Relaxed structures: F-43m GaSb(110) on F-43m SiC(110)

1 cell of GaSb(110) on 2 of SiC(110), with [1-10] along [001]; the film is strained by +0.7% and +0.7% in the plane and −0.3% along its normal. The learned potential PET-MAD placed the film on the substrate, for up to three pairs of terminations. DFT then relaxed up to 6 Å on each side of the interface, with the rest of the substrate held and the rest of the film rigid, and the same atoms of each slab alone.

The strained slab of F-43m GaSb(110) alone (11 Ga and 11 Sb atoms), relaxed in r2SCAN+rVV10:
22
Lattice="0 4.3503 0 -6.1523 0 0 0 0 35.84" pbc="T T F"
Sb -5.964 0.781 6.893
Ga -1.09 2.956 7.661
Ga -4.652 0.78 9.222
Sb -3.112 2.955 9.327
Sb -6.149 0.776 11.437
Ga -1.532 2.952 11.473
Ga -4.62 0.772 13.61
Sb -3.092 2.946 13.61
Sb -0.015 0.771 15.764
Ga -1.544 2.947 15.764
Ga -4.62 0.772 17.918
Sb -3.092 2.946 17.918
Sb -0.015 0.771 20.071
Ga -1.544 2.947 20.071
Ga -4.62 0.772 22.225
Sb -3.092 2.946 22.225
Sb -6.144 0.778 24.396
Ga -1.531 2.954 24.366
Sb -3.113 2.959 26.5
Ga -4.649 0.786 26.621
Ga -1.094 2.956 28.17
Sb -5.971 0.781 28.94
